Relaxed crystal structures

GaGeTe3 (R-3), relaxed in r2SCAN+rVV10:
{"group": "R-3", "cell": {"a": 6.956, "c": 21.168}, "sites": [["Ga", "6c", 0, 0, 0.3336], ["Ge", "6c", 0, 0, 0.0568], ["Te", "18f", 0.3616, 0.0022, 0.0847]]}

MgIn2Te3I2 (P3m1), relaxed in r2SCAN+rVV10:
{"group": "P3m1", "cell": {"a": 4.277, "c": 17.567}, "sites": [["Te", "1a", 0, 0, 0], ["In", "1b", "1/3", "2/3", 0.0849], ["Te", "1c", "2/3", "1/3", 0.1872], ["In", "1c", "2/3", "1/3", 0.3422], ["Te", "1a", 0, 0, 0.4204], ["I", "1b", "1/3", "2/3", 0.6168], ["Mg", "1a", 0, 0, 0.7109], ["I", "1c", "2/3", "1/3", 0.802]]}

CaIn2Te3I2 (P3m1), relaxed in r2SCAN+rVV10:
{"group": "P3m1", "cell": {"a": 4.363, "c": 17.785}, "sites": [["Te", "1a", 0, 0, 0], ["In", "1b", "1/3", "2/3", 0.0819], ["Te", "1c", "2/3", "1/3", 0.1816], ["In", "1c", "2/3", "1/3", 0.3349], ["Te", "1a", 0, 0, 0.4094], ["I", "1b", "1/3", "2/3", 0.6016], ["Ca", "1a", 0, 0, 0.7051], ["I", "1c", "2/3", "1/3", 0.8062]]}

Ca2InTe2I3 (P3m1), relaxed in r2SCAN+rVV10:
{"group": "P3m1", "cell": {"a": 4.47, "c": 17.786}, "sites": [["I", "1a", 0, 0, 0], ["Ca", "1b", "1/3", "2/3", 0.1008], ["Te", "1c", "2/3", "1/3", 0.1959], ["In", "1c", "2/3", "1/3", 0.3473], ["Te", "1a", 0, 0, 0.4182], ["I", "1b", "1/3", "2/3", 0.6082], ["Ca", "1a", 0, 0, 0.7089], ["I", "1c", "2/3", "1/3", 0.8072]]}

Mg2GaTe2I3 (P3m1), relaxed in r2SCAN+rVV10:
{"group": "P3m1", "cell": {"a": 4.188, "c": 17.261}, "sites": [["I", "1a", 0, 0, 0], ["Mg", "1b", "1/3", "2/3", 0.0987], ["Te", "1c", "2/3", "1/3", 0.1856], ["Ga", "1c", "2/3", "1/3", 0.3319], ["Te", "1a", 0, 0, 0.4005], ["I", "1b", "1/3", "2/3", 0.6037], ["Mg", "1a", 0, 0, 0.701], ["I", "1c", "2/3", "1/3", 0.7957]]}

Cd2GaTe2I3 (P3m1), relaxed in r2SCAN:
{"group": "P3m1", "cell": {"a": 4.288, "c": 17.892}, "sites": [["I", "1a", 0, 0, 0], ["Cd", "1b", "1/3", "2/3", 0.0993], ["Te", "1c", "2/3", "1/3", 0.1854], ["Ga", "1c", "2/3", "1/3", 0.3276], ["Te", "1a", 0, 0, 0.3922], ["I", "1b", "1/3", "2/3", 0.5996], ["Cd", "1a", 0, 0, 0.6968], ["I", "1c", "2/3", "1/3", 0.7913]]}

Cd2InTe2I3 (P3m1), relaxed in r2SCAN+rVV10:
{"group": "P3m1", "cell": {"a": 4.338, "c": 17.413}, "sites": [["I", "1a", 0, 0, 0], ["Cd", "1b", "1/3", "2/3", 0.1008], ["Te", "1c", "2/3", "1/3", 0.1866], ["In", "1c", "2/3", "1/3", 0.3425], ["Te", "1a", 0, 0, 0.4191], ["I", "1b", "1/3", "2/3", 0.612], ["Cd", "1a", 0, 0, 0.7104], ["I", "1c", "2/3", "1/3", 0.805]]}

Cd2GaTe2Br3 (P3m1), relaxed in r2SCAN:
{"group": "P3m1", "cell": {"a": 4.168, "c": 16.751}, "sites": [["Br", "1a", 0, 0, 0], ["Cd", "1b", "1/3", "2/3", 0.0932], ["Te", "1c", "2/3", "1/3", 0.1889], ["Ga", "1c", "2/3", "1/3", 0.3401], ["Te", "1a", 0, 0, 0.4118], ["Br", "1b", "1/3", "2/3", 0.624], ["Cd", "1a", 0, 0, 0.7146], ["Br", "1c", "2/3", "1/3", 0.8014]]}
